Relaxed structures: amorphous Ta45Sc31Zr24 oxide

A learned potential made each cell by melting and quenching, and DFT then relaxed it at 0 K.

A cell of the glass, with its volume free (O66Sc10Ta14Zr8), relaxed in r2SCAN+rVV10:
98
Lattice="10.9053 0 0 0 10.9053 0 0 0 10.9053" pbc="T T T"
O 10.032 2.515 0.095
Zr 3.255 4.403 0.207
O 8.439 8.864 0.155
Ta 10.106 0.694 0.314
O 2.852 8.742 0.338
Sc 9.851 6.998 0.358
O 7.786 6.428 0.491
O 5.824 9.748 0.515
Sc 6.308 2.967 0.723
Ta 6.681 7.947 0.915
Zr 0.015 4.072 0.986
O 8.312 0.465 1.109
Ta 4.202 10.805 1.096
O 5.228 1.322 1.479
O 4.893 4.204 1.507
O 3.143 6.076 1.563
O 7.778 3.605 1.766
O 1.81 3.809 1.786
O 9.778 5.615 1.767
O 0.766 7.414 1.755
O 2.546 0.655 1.897
O 10.697 10.732 1.921
O 5.279 7.445 2.051
Ta 2.605 7.799 2.086
O 3.89 9.526 2.579
O 7.543 8.472 2.708
Zr 8.835 10.075 2.734
O 10.236 3.456 2.833
Zr 4.873 5.681 2.908
Ta 8.572 4.56 3.148
O 6.919 5.698 3.304
O 1.584 8.979 3.482
Ta 1.954 10.861 3.539
Sc 1.122 3.57 3.73
Sc 0.118 7.193 3.836
O 3.463 7.207 3.811
O 1.323 5.552 4.002
O 0.987 1.488 4.074
O 9.784 8.816 4.13
O 9.375 6.095 4.217
O 8.484 0.191 4.276
Sc 4.391 8.909 4.489
Sc 7.84 7.297 4.576
O 3.377 0.157 4.736
O 8.191 3.406 4.662
O 4.496 5.023 4.82
O 2.264 3.507 5.431
O 5.784 7.613 5.373
O 10.721 3.447 5.599
Zr 2.381 5.496 5.725
Sc 9.512 10.188 5.69
O 0.833 10.448 5.725
O 0.977 7.356 5.819
O 5.612 10.098 5.832
O 7.377 5.649 5.98
O 3.133 9 6.104
Zr 1.015 1.845 6.169
O 8.069 8.732 6.162
Ta 8.984 3.005 6.324
Ta 5.573 5.636 6.315
O 9.758 1.271 6.463
Ta 1.397 8.871 6.792
O 3.788 6.437 6.934
Zr 3.974 10.87 6.895
Ta 6.34 8.769 7.036
O 2.836 1.706 7.185
O 7.429 2.55 7.417
O 5.283 4.156 7.44
O 1.317 5.223 7.519
O 10.405 9.185 7.543
O 9.479 4.191 7.85
O 6.109 6.944 7.852
O 5.167 1.092 8.009
O 4.763 9.241 8.113
O 0.653 2.456 8.161
O 2.111 10.522 8.163
Ta 5.952 2.719 8.567
O 2.042 8.142 8.573
O 7.445 9.518 8.557
Ta 0.271 4.311 8.666
Sc 4.089 7.261 8.798
Ta 9.27 8.944 9.046
O 8.939 7.116 9.125
Zr 2.422 1.766 9.193
Sc 7.131 6.032 9.523
O 9.263 0.002 9.634
O 4.067 2.846 9.846
O 3.371 5.77 9.798
O 6.5 4.18 9.867
Ta 1.798 9.59 9.884
O 6.733 1.692 10.064
O 1.531 3.514 10.149
O 10.719 5.413 10.233
O 0.033 8.825 10.227
O 3.396 0.113 10.265
O 0.944 0.454 10.293
O 5.723 7.315 10.254
Sc 7.256 10.76 10.34

A cell of the glass, with its volume free (O66Sc10Ta14Zr8), relaxed in r2SCAN+rVV10:
98
Lattice="10.7042 0 0 0 10.7042 0 0 0 10.7042" pbc="T T T"
O 4.451 4.478 0.117
O 7.722 10.408 0.125
O 7.028 2.113 0.288
O 0.333 0.88 0.549
O 3.116 0.087 0.56
O 7.305 5.044 0.609
O 8.765 7.424 0.589
Ta 4.252 9.264 0.554
Sc 5.317 6.067 0.991
Sc 1.457 7.11 1.13
Sc 2.756 4.16 1.173
O 5.768 8.164 1.391
O 0.94 9.045 1.485
O 3.379 6.449 1.625
Ta 7.311 0.838 1.729
Ta 8.672 5.953 1.707
O 5.503 0.043 1.758
O 0.9 3.149 1.775
O 10.642 5.875 1.986
O 3.92 2.699 2.092
Sc 3.656 0.777 2.442
O 8.927 1.522 2.418
Zr 0.235 1.225 2.533
O 3.656 9.202 2.542
O 9.064 4.344 2.941
O 6.596 2.178 3.007
O 5.03 5.291 2.967
O 7.684 6.739 3.018
O 7.662 9.938 2.963
O 2.293 4.741 3.176
O 1.917 0.524 3.335
Ta 0.393 4.34 3.273
O 1.681 7.222 3.281
Sc 1.6 9.207 3.434
Zr 5.668 9.26 3.434
Zr 5.086 3.438 3.564
Ta 3.405 6.503 3.747
O 10.34 9.986 3.751
O 10.539 2.617 4
Zr 8.314 2.852 4.136
O 5.121 7.416 4.131
O 4.69 0.352 4.306
O 6.745 4.111 4.655
Sc 6.82 6.083 4.771
Ta 8.74 9.886 4.767
O 3.743 2.845 4.943
O 8.201 0.969 4.987
O 2.923 8.39 5.048
O 6.776 9.286 5.162
O 0.58 4.696 5.251
O 3.369 5.516 5.388
O 8.758 5.848 5.475
Ta 4.487 1.356 5.999
O 8.898 8.45 6.046
O 8.967 3.222 6.112
O 1.522 1.952 6.295
O 6.183 1.742 6.354
Zr 2.38 3.897 6.371
O 9.808 10.653 6.511
Ta 9.747 4.919 6.655
O 6.38 6.498 6.702
Ta 3.127 8.82 6.826
Sc 8.394 1.448 7.025
Sc 6.897 8.554 7.03
O 3.704 10.62 6.966
O 1.311 9.41 7.185
Ta 0.713 0.719 7.444
O 3.747 2.664 7.397
O 10.655 6.611 7.411
O 4.902 8.343 7.425
O 0.854 4.399 7.833
O 2.788 7.209 7.9
Zr 9.963 8.54 7.898
O 7.228 10.563 7.905
Zr 4.981 6.265 8.099
O 10.199 1.93 8.235
O 3.266 4.919 8.199
O 8.615 4.861 8.295
O 8.123 8.141 8.621
O 7.578 2.265 8.669
O 5.837 4.345 8.748
Ta 1.423 6.116 8.718
O 1.759 0.788 9.009
O 10.329 10.084 9.085
Ta 4.159 3.329 9.23
O 4.96 1.625 9.445
Ta 6.607 0.691 9.49
O 0.578 7.709 9.548
Ta 7.827 3.879 9.699
O 5.687 6.948 9.819
O 5.5 9.748 9.861
Sc 0.501 2.448 10.01
O 2.476 3.038 10.133
Zr 1.209 9.894 10.345
O 9.478 3.551 10.45
O 2.871 8.356 10.417
Sc 7.24 8.354 10.419
O 1.617 5.5 10.486

A cell of the glass, with its volume free (O69Sc10Ta16Zr7), relaxed in r2SCAN+rVV10:
102
Lattice="10.9912 0 0 0 10.9912 0 0 0 10.9912" pbc="T T T"
Zr 3.13 3.06 0.312
Sc 2.228 8.553 0.343
Ta 10.08 1.57 0.409
Sc 7.513 9.988 0.508
O 5.169 2.98 0.73
O 7.632 4.086 0.814
O 0.96 1.639 0.886
Ta 5.274 7.211 0.923
O 9.385 9.56 1.038
O 10.623 5.638 1.207
Ta 9.949 7.848 1.161
O 1.812 4.306 1.265
Sc 5.409 1.161 1.507
O 6.693 8.194 1.632
O 3.354 1.43 1.656
O 9.088 2.196 1.81
O 4.639 5.651 1.833
O 3.797 8.229 1.81
O 0.68 8.401 2.018
O 7.261 0.307 2.12
Ta 1.699 0.908 2.625
Ta 7.959 3.76 2.642
O 1.857 6.293 2.81
O 9.051 7.473 2.842
O 10.864 0.313 2.862
O 2.493 10.121 2.878
Zr 0.579 4.655 2.964
O 7.165 5.469 3.077
O 5.124 10.81 3.171
O 1.387 2.732 3.294
O 6.605 2.607 3.402
O 9.608 4.199 3.4
Zr 3.771 6.176 3.548
Ta 4.067 9.333 3.688
Ta 7.356 7.308 3.78
Ta 0.978 7.912 3.808
O 5.289 7.651 3.85
Ta 7.045 0.121 4
O 7.328 9.312 4.258
O 8.735 0.759 4.541
O 10.961 6.534 4.511
O 2.746 7.859 4.512
O 1.621 0.726 4.669
Ta 10.601 0.446 4.83
O 3.599 2.278 4.823
O 1.613 4.608 4.789
O 4.559 4.941 4.824
O 0.26 9.388 4.874
Zr 5.425 3.218 5.115
Ta 1.74 2.721 5.391
O 7.699 6.65 5.418
O 3.962 9.921 5.41
O 6.021 0.983 5.488
O 10.853 2.251 5.455
Sc 3.971 0.672 6.315
O 7.08 3.485 6.27
Sc 0.424 5.592 6.303
O 10.311 10.92 6.675
O 9.777 4.755 6.899
O 2.324 1.669 7.019
Sc 7.809 5.265 7.05
Sc 0.474 9.231 6.986
O 4.756 2.719 7.102
O 1.543 3.991 7.098
O 0.368 7.293 7.339
Zr 6.801 1.729 7.5
O 7.643 10.824 7.772
O 8.91 2.001 7.87
O 5.351 8.509 7.933
O 1.908 10.164 7.906
O 4.995 0.255 8.046
O 5.974 5.585 8.094
O 8.136 7.117 8.142
Zr 3.056 3.213 8.239
Ta 9.33 0.15 8.437
Sc 10.111 3.51 8.44
O 10.169 9.383 8.629
Ta 6.382 7.242 8.89
Sc 10.026 7.392 8.944
O 8.184 4.43 9.058
O 0.084 1.157 9.204
O 6.505 2.273 9.326
O 10.665 5.439 9.427
Ta 5.149 9.898 9.357
Ta 1.747 0.138 9.493
O 2.918 1.691 9.717
O 4.204 4.067 9.712
O 1.755 4.003 9.787
O 6.972 9.064 9.815
Zr 6.181 4.01 10.126
O 3.352 9.953 10.076
O 4.78 7.971 10.258
O 8.837 0.434 10.368
O 10.005 3.189 10.549
O 6.395 6.133 10.631
O 0.397 7.576 10.644
Sc 9.017 5.094 10.732
Ta 1.138 5.544 10.805
O 2.655 6.586 10.82
O 8.877 7.12 10.759
O 1.037 10.178 10.9
O 5.705 10.936 10.954

A cell of the glass, with its volume free (O66Sc10Ta14Zr8), relaxed in r2SCAN+rVV10:
98
Lattice="10.593 0 0 0 10.593 0 0 0 10.593" pbc="T T T"
Ta 2.436 5.3 0.082
Sc 9.873 9.781 0.097
Sc 9.242 6.155 0.171
O 10.462 7.759 0.152
O 3.817 2.346 0.459
O 9.112 4.068 0.462
O 4.258 10.396 0.517
Zr 7.813 2.196 0.722
O 1.448 3.532 0.675
O 9.702 1.177 0.931
Zr 6.082 5.538 0.994
Sc 6.194 9.518 1.086
O 4.041 5.052 1.164
O 2.354 8.675 1.335
O 6.42 3.509 1.539
O 1.621 0.692 1.613
O 1.841 6.114 1.85
O 6.771 0.692 1.856
Ta 2.506 2.418 1.974
Ta 0.741 7.704 1.996
O 10.376 9.524 2.049
O 9.672 6.727 2.32
O 5.488 6.829 2.36
O 7.681 5.324 2.625
Ta 10.391 0.858 2.757
O 8.442 2.302 2.847
O 7.302 8.897 2.796
O 4.771 9.235 2.78
Zr 2.867 9.905 2.918
O 3.454 1.227 3.255
O 0.822 2.37 3.252
O 2.923 3.694 3.272
Sc 3.655 5.516 3.267
Ta 6.978 3.532 3.466
Zr 7.323 0.283 3.745
O 1.388 8.133 3.696
Ta 5.893 8.137 3.913
O 5.361 4.459 3.99
Ta 8.957 6.026 4.03
O 1.189 0.05 4.086
O 10.47 4.912 4.075
O 9.242 0.204 4.185
O 6.401 1.959 4.532
O 4.669 6.886 4.823
O 7.86 4.435 4.895
O 2.283 5.789 4.889
Sc 2.179 1.735 4.978
O 7.33 7.017 4.967
O 9.732 7.707 4.976
O 3.12 9.228 5.019
O 6.1 9.691 5.058
Zr 0.906 9.067 5.469
Sc 6.052 5.477 5.673
Ta 0.822 4.948 5.79
O 3.859 1.135 5.975
O 1.406 3.239 6.04
O 9.482 5.61 6.209
Sc 3.201 6.867 6.393
O 1.244 0.379 6.505
Sc 5.691 1.791 6.474
O 6.179 3.736 6.84
Zr 3.959 9.866 6.772
O 4.353 5.334 6.936
Ta 8.836 7.324 6.882
O 7.705 1.668 7.157
O 1.421 6.071 7.24
O 2.229 8.559 7.19
O 10.313 8.568 7.182
O 7.113 6.145 7.478
O 4.831 7.97 7.457
O 5.666 0.081 7.745
O 7.559 8.664 7.849
Zr 8.039 3.529 7.882
O 10.05 3.923 8.115
O 4.523 2.423 8.261
Ta 1 0.28 8.367
Ta 4.922 4.315 8.421
O 9.74 0.043 8.635
Zr 7.62 0.115 8.554
O 9.408 6.722 8.593
O 3.183 0.051 8.689
Sc 0.772 7.385 8.697
Ta 6.179 7.451 8.723
O 1.063 1.912 9.221
O 3.161 4.339 9.213
O 6.669 3.914 9.346
O 8.757 2.258 9.434
O 5.186 5.938 9.52
O 1.181 9.427 9.6
Ta 4.486 1.179 9.781
O 2.561 7 9.795
Ta 10.502 3.393 9.87
O 6.384 1.226 9.964
O 0.528 5.333 9.957
O 5.334 8.505 10.054
Sc 3.189 8.93 10.15
O 7.909 9.774 10.401
O 7.353 6.746 10.472

A cell of the glass, with its volume free (O66Sc10Ta14Zr8), relaxed in r2SCAN+rVV10:
98
Lattice="10.7982 0 0 0 10.7982 0 0 0 10.7982" pbc="T T T"
O 7.48 4.805 0.033
Sc 2.709 5.649 0.017
O 1.026 9.523 0.007
O 3.295 0.88 0.134
O 0.323 1.461 0.305
O 9.418 7.086 0.446
Zr 2.986 9.605 0.685
O 8.595 0.898 0.981
Sc 7.762 2.854 1.049
O 3.129 7.59 0.959
O 9.783 3.849 1.108
Zr 5.825 5.633 1.129
Sc 2.248 2.045 1.311
Zr 10.294 10.473 1.287
O 1.347 5.59 1.608
O 6.044 3.701 1.695
O 3.945 5.301 1.717
Ta 8.758 7.576 2.139
O 8.136 9.356 2.054
O 7.075 6.77 2.238
O 1.458 0.213 2.288
O 4.066 10.01 2.335
O 10.528 8.698 2.395
O 3.767 2.331 2.724
Sc 10.727 4.752 2.715
O 6.805 1.673 2.826
Zr 2.749 6.58 2.8
O 0.9 2.697 2.865
O 9.796 0.389 3.272
Ta 5.417 2.837 3.317
Sc 7.565 10.742 3.344
O 8.866 3.745 3.522
O 9.62 6.542 3.457
O 2.295 8.478 3.611
O 4.621 7.32 3.784
Ta 0.733 1.119 3.851
Ta 4.215 9.193 4.005
O 5.916 4.548 4.075
O 1.192 6.284 4.15
O 5.966 9.762 4.128
O 3.396 4.974 4.233
Sc 0.291 8.117 4.165
O 0.455 4.085 4.835
O 2.249 1.089 5.101
Ta 9.471 3.551 5.199
Ta 5.119 5.857 5.156
O 0.56 10.051 5.168
O 5.484 2.094 5.268
O 7.723 0.328 5.393
O 10.287 1.67 5.43
Ta 1.963 5.084 5.531
O 6.703 6.785 5.512
O 9.329 8.536 5.706
O 3.506 9.764 5.763
O 3.37 6.552 6.1
Zr 9.499 10.557 6.207
Sc 3.729 1.837 6.313
O 8.118 2.79 6.277
O 9.165 5.105 6.348
O 2.573 3.495 6.475
Ta 1.876 10.326 6.616
Ta 6.764 1.413 6.724
O 5.121 4.745 6.673
Zr 8.28 7.042 6.679
O 1.097 6.058 6.927
O 5.227 0.644 7.474
O 2.412 0.957 7.691
O 6.939 8.343 7.663
O 1.903 8.704 7.693
O 0.044 10.263 7.72
O 8.23 0.549 7.853
Ta 2.595 6.841 7.945
O 6.68 2.854 8.137
Sc 8.553 3.771 8.073
O 7.4 5.539 8.256
O 0.169 2.981 8.419
O 4.407 7.356 8.39
Sc 2.163 3.128 8.468
O 9.373 7.465 8.549
Zr 5.268 4.334 8.58
O 2.969 5.064 8.649
O 4.139 2.659 8.733
Ta 5.808 8.437 9.124
Zr 0.158 8.72 9.177
O 9.735 4.88 9.471
O 1.492 7.06 9.548
Sc 4.841 0.836 9.643
O 6.587 10.174 9.624
O 8.81 2.432 9.758
Ta 8.441 6.174 9.846
Ta 8.048 0.561 9.919
O 4.25 9.534 9.866
O 9.402 9.94 10.141
O 4.82 5.375 10.206
Ta 10.632 3.124 10.341
O 6.691 7.321 10.34
O 6.496 1.654 10.567
O 1.766 3.579 10.579

A cell of the glass, with its volume free (O66Sc10Ta14Zr8), relaxed in r2SCAN+rVV10:
98
Lattice="10.4962 0 0 0 10.4962 0 0 0 10.4962" pbc="T T T"
O 3.477 7.657 0.228
O 0.082 1.561 0.43
O 4.388 2.095 0.411
O 8.627 3.052 0.428
O 6.233 3.947 0.396
Ta 8.608 1.057 0.548
O 8.997 9.623 0.643
O 6.562 7.652 0.659
Sc 4.93 0.147 0.845
O 2.864 10.409 1.003
O 6.737 1.209 1.055
Zr 0.086 3.391 1.321
O 2.104 2.807 1.357
O 9.519 7.391 1.653
O 1.63 6.644 1.81
Ta 5.681 2.887 1.879
Zr 2.789 8.532 2.143
O 9.011 0.876 2.43
O 9.613 4.779 2.43
O 0.888 9.243 2.357
O 4.772 9.332 2.375
O 4.149 3.8 2.615
O 4.34 6.85 2.655
Ta 6.157 7.638 2.651
Ta 9.503 9.348 2.692
O 4.643 1.398 2.838
O 7.635 8.957 2.811
Ta 0 6.347 2.97
Ta 2.823 2.267 3.149
O 7.207 6.164 3.057
O 6.992 3.155 3.177
O 0.739 2.61 3.289
O 1.43 5.176 3.803
Sc 3.652 5.393 3.86
O 2.612 0.576 4.006
O 9.914 7.814 4.101
O 2.607 8.299 4.336
Sc 4.869 10.329 4.282
Sc 8.393 1.32 4.368
O 5.818 8.36 4.421
O 9.761 10.313 4.419
Zr 7.476 4.753 4.507
O 5.416 5.11 4.717
O 6.523 0.863 4.841
O 2.781 3.224 4.783
O 9.037 3.201 4.801
Ta 0.376 3.769 4.831
O 9.701 5.515 4.832
Sc 1.043 10.469 5.299
O 3.302 6.05 5.794
O 0.606 1.994 5.899
O 7.412 6.392 6.008
O 4.299 9.276 6.038
O 6.721 3.601 6.136
Zr 9.341 7.164 6.079
O 8.165 8.868 6.103
Ta 2.946 7.813 6.157
Sc 6.244 8.172 6.292
O 4.554 1.49 6.373
O 1.157 4.298 6.532
O 0.984 8.069 6.478
O 8.315 1.214 6.643
Ta 6.432 1.861 6.724
Sc 5.203 5.243 6.735
O 2.29 0.383 6.821
Zr 2.634 2.489 6.849
O 10.209 10.196 7.195
O 6.291 10.324 7.401
O 3.949 3.907 7.513
O 4.883 7.206 7.461
O 9.838 5.95 7.58
Sc 10.126 1.652 7.824
Ta 8.213 9.833 7.756
Zr 4.112 10.369 7.812
O 2.83 8.638 8.059
Ta 0.491 4.705 8.324
O 9.208 3.536 8.371
Ta 0.905 8.927 8.414
O 1.243 2.772 8.529
O 1.94 5.93 8.494
O 9.428 8.364 8.463
O 6.477 2.468 8.564
O 6.194 5.05 8.61
O 3.498 1.637 8.716
O 7.131 8.409 8.75
O 8.649 0.699 9.122
O 1.138 0.05 9.257
Sc 4.676 3.492 9.376
Ta 7.654 4.146 9.453
Sc 5.28 7.72 9.505
O 4.874 9.686 9.593
O 0.834 7.769 9.9
O 8.472 5.721 9.99
O 3.553 4.94 10.324
Zr 8.548 7.71 10.315
Zr 2.199 1.391 10.352
O 0.663 4.769 10.384
Ta 2.236 6.232 10.404
